Relaxed structures: Cmcm LaRh(010) on Pnma GdScO3(001)

6 cells of LaRh(010) on 2 of GdScO3(001), with [001] along [010]; the film is strained by −3.5% and −3.5% in the plane and +5.3% along its normal. The learned potential PET-MAD placed the film on the substrate, for up to three pairs of terminations. DFT then relaxed up to 6 Å on each side of the interface, with the rest of the substrate held and the rest of the film rigid, and the same atoms of each slab alone.

The interface (28 Gd, 24 La, 84 O, 24 Rh and 28 Sc atoms), relaxed in r2SCAN+rVV10:
188
Lattice="0 7.9097 0 -11.4804 0 0 0 0 43.2" pbc="T T F"
O -9.386 0.186 6.959
O -3.645 0.186 6.959
O -9.389 3.765 6.953
O -3.649 3.765 6.953
O -11.149 5.931 7.213
O -5.408 5.931 7.213
Gd -8.39 1.98 7.684
Gd -2.65 1.98 7.684
Sc -11.256 3.996 7.729
Sc -5.516 3.996 7.729
Gd -8.874 5.934 7.733
Gd -3.134 5.934 7.733
Sc -11.255 7.867 7.735
Sc -5.515 7.867 7.735
O -6.112 1.976 8.005
O -0.372 1.976 8.005
O -7.402 4.5 8.798
O -1.661 4.5 8.798
O -7.397 7.359 8.8
O -1.657 7.359 8.8
O -10.391 4.39 9.486
O -4.651 4.39 9.486
O -10.386 7.461 9.485
O -4.645 7.461 9.485
O -8.949 1.977 9.755
O -3.209 1.977 9.755
Gd -6.106 5.927 10.266
Gd -0.365 5.927 10.266
Sc -8.571 3.97 10.428
Sc -2.831 3.97 10.428
Sc -8.569 7.892 10.428
Sc -2.829 7.892 10.428
Gd -11.106 1.979 10.541
Gd -5.366 1.979 10.541
O -8.273 5.932 11.133
O -2.533 5.932 11.133
O -6.858 0.579 11.471
O -1.118 0.579 11.471
O -6.858 3.38 11.47
O -1.118 3.38 11.47
O -9.724 0.512 12.085
O -3.983 0.512 12.085
O -9.724 3.443 12.085
O -3.983 3.443 12.085
O -11.181 5.932 12.446
O -5.441 5.932 12.446
Gd -8.252 1.977 13.027
Gd -2.512 1.977 13.027
Sc -5.74 0 13.126
Sc 0 0 13.126
Sc -5.74 3.955 13.126
Sc 0 3.955 13.126
Gd -8.968 5.932 13.226
Gd -3.228 5.932 13.226
O -6.04 1.977 13.806
O -0.299 1.977 13.806
O -7.497 4.467 14.167
O -1.757 4.467 14.167
O -7.497 7.398 14.167
O -1.757 7.398 14.167
O -10.367 4.467 14.811
O -4.627 4.467 14.811
O -10.367 7.398 14.811
O -4.627 7.398 14.811
O -8.91 1.977 15.172
O -3.169 1.977 15.172
Gd -6.098 5.932 15.752
Gd -0.358 5.932 15.752
Sc -8.61 0 15.852
Sc -2.87 0 15.852
Sc -8.61 3.955 15.852
Sc -2.87 3.955 15.852
Gd -11.122 1.977 15.951
Gd -5.382 1.977 15.951
O -8.311 5.932 16.532
O -2.571 5.932 16.532
O -6.854 0.512 16.893
O -1.113 0.512 16.893
O -6.854 3.443 16.893
O -1.113 3.443 16.893
O -9.724 0.512 17.537
O -3.983 0.512 17.537
O -9.724 3.443 17.537
O -3.983 3.443 17.537
O -11.181 5.932 17.898
O -5.441 5.932 17.898
Gd -8.252 1.977 18.478
Gd -2.512 1.977 18.478
Sc -5.74 0 18.578
Sc 0 0 18.578
Sc -5.74 3.955 18.578
Sc 0 3.955 18.578
Gd -8.968 5.932 18.677
Gd -3.228 5.932 18.677
O -6.04 1.977 19.258
O -0.299 1.977 19.258
O -7.497 4.467 19.619
O -1.757 4.467 19.619
O -7.497 7.398 19.619
O -1.757 7.398 19.619
O -4.554 4.507 20.198
O -4.554 7.357 20.198
O -10.369 4.434 20.27
O -10.369 7.43 20.27
O -3.213 1.977 20.643
O -8.849 1.977 20.677
Gd -6.111 5.932 21.188
Gd -0.347 5.932 21.156
Sc -2.92 0.012 21.279
Sc -2.92 3.943 21.279
Sc -8.581 3.957 21.332
Sc -8.581 7.907 21.333
Gd -11.061 1.977 21.383
Gd -5.434 1.977 21.475
O -8.392 5.932 21.974
O -2.519 5.932 21.962
O -6.662 0.168 22.06
O -6.661 3.786 22.06
O -1.125 0.538 22.314
O -1.125 3.417 22.313
O -9.783 0.486 23.023
O -3.978 0.494 23.04
O -9.782 3.469 23.023
O -3.977 3.461 23.041
O -5.347 5.932 23.423
O -11.245 5.932 23.453
Sc -5.885 0.009 23.892
Sc -0.145 0.021 23.918
Sc -5.886 3.945 23.892
Sc -0.145 3.935 23.918
O -6.344 1.977 23.966
Gd -2.495 1.977 23.999
Gd -8.921 5.931 24.137
Gd -3.117 5.931 24.05
Gd -8.588 1.976 24.379
O -0.138 1.978 24.669
O -7.691 4.209 24.828
O -7.691 7.653 24.828
O -1.96 4.163 24.997
O -1.96 7.699 24.997
La -11.285 0.134 27.224
La -11.286 3.805 27.219
La -7.344 4.042 27.173
La -3.316 3.982 27.227
La -7.345 7.815 27.173
La -3.315 7.875 27.227
Rh -9.569 5.926 27.594
Rh -5.239 5.929 27.563
Rh -9.166 1.973 27.651
Rh -5.185 1.973 27.732
Rh -1.618 1.973 28.184
Rh -1.456 5.927 28.226
Rh -9.236 3.959 29.767
Rh -5.427 3.985 29.792
Rh -9.237 7.895 29.767
Rh -5.428 7.87 29.792
Rh -1.579 0.02 30.137
Rh -1.579 3.925 30.137
La -7.314 1.973 30.403
La -11.118 5.927 30.543
La -7.332 5.927 30.462
La -11.097 1.973 30.604
La -3.555 1.972 30.573
La -3.53 5.928 30.553
La -9.242 3.95 33.24
La -5.416 3.95 33.24
La -1.589 3.95 33.24
La -9.242 7.905 33.24
La -5.416 7.905 33.24
La -1.589 7.905 33.24
Rh -11.153 1.972 33.803
Rh -7.326 1.972 33.803
Rh -3.499 1.972 33.803
Rh -11.153 5.927 33.803
Rh -7.326 5.927 33.803
Rh -3.499 5.927 33.803
Rh -11.159 3.949 35.901
Rh -7.333 3.949 35.901
Rh -3.506 3.949 35.901
Rh -11.159 7.904 35.901
Rh -7.333 7.904 35.901
Rh -3.506 7.904 35.901
La -9.241 1.974 36.505
La -5.414 1.974 36.505
La -1.587 1.974 36.505
La -9.241 5.929 36.505
La -5.414 5.929 36.505
La -1.587 5.929 36.505

The strained slab of Cmcm LaRh(010) alone (24 La and 24 Rh atoms), relaxed in r2SCAN+rVV10:
48
Lattice="0 7.9097 0 -11.4804 0 0 0 0 22.4" pbc="T T F"
La -7.375 3.948 6.507
La -3.548 3.949 6.507
La -11.202 3.951 6.507
La -11.202 7.905 6.507
La -7.375 7.903 6.507
La -3.548 7.903 6.506
Rh -9.29 1.974 7.161
Rh -5.465 1.961 7.161
Rh -1.637 1.974 7.16
Rh -9.292 5.928 7.161
Rh -5.463 5.917 7.161
Rh -1.637 5.93 7.161
Rh -5.461 3.941 9.203
Rh -9.288 3.95 9.204
Rh -1.634 3.951 9.203
Rh -9.287 7.905 9.203
Rh -5.461 7.896 9.204
Rh -1.634 7.906 9.204
La -11.201 1.972 9.816
La -7.374 1.97 9.817
La -3.547 1.97 9.816
La -11.201 5.927 9.816
La -7.374 5.924 9.816
La -3.547 5.925 9.816
La -9.287 3.948 12.52
La -5.46 3.948 12.52
La -1.633 3.948 12.52
La -9.287 7.902 12.52
La -5.46 7.902 12.52
La -1.633 7.902 12.52
Rh -11.197 1.97 13.083
Rh -7.371 1.97 13.083
Rh -3.544 1.97 13.083
Rh -11.197 5.924 13.083
Rh -7.371 5.924 13.083
Rh -3.544 5.924 13.083
Rh -11.204 3.947 15.181
Rh -7.377 3.947 15.181
Rh -3.55 3.947 15.181
Rh -11.204 7.902 15.181
Rh -7.377 7.902 15.181
Rh -3.55 7.902 15.181
La -9.286 1.972 15.785
La -5.459 1.972 15.785
La -1.632 1.972 15.785
La -9.286 5.926 15.785
La -5.459 5.926 15.785
La -1.632 5.926 15.785
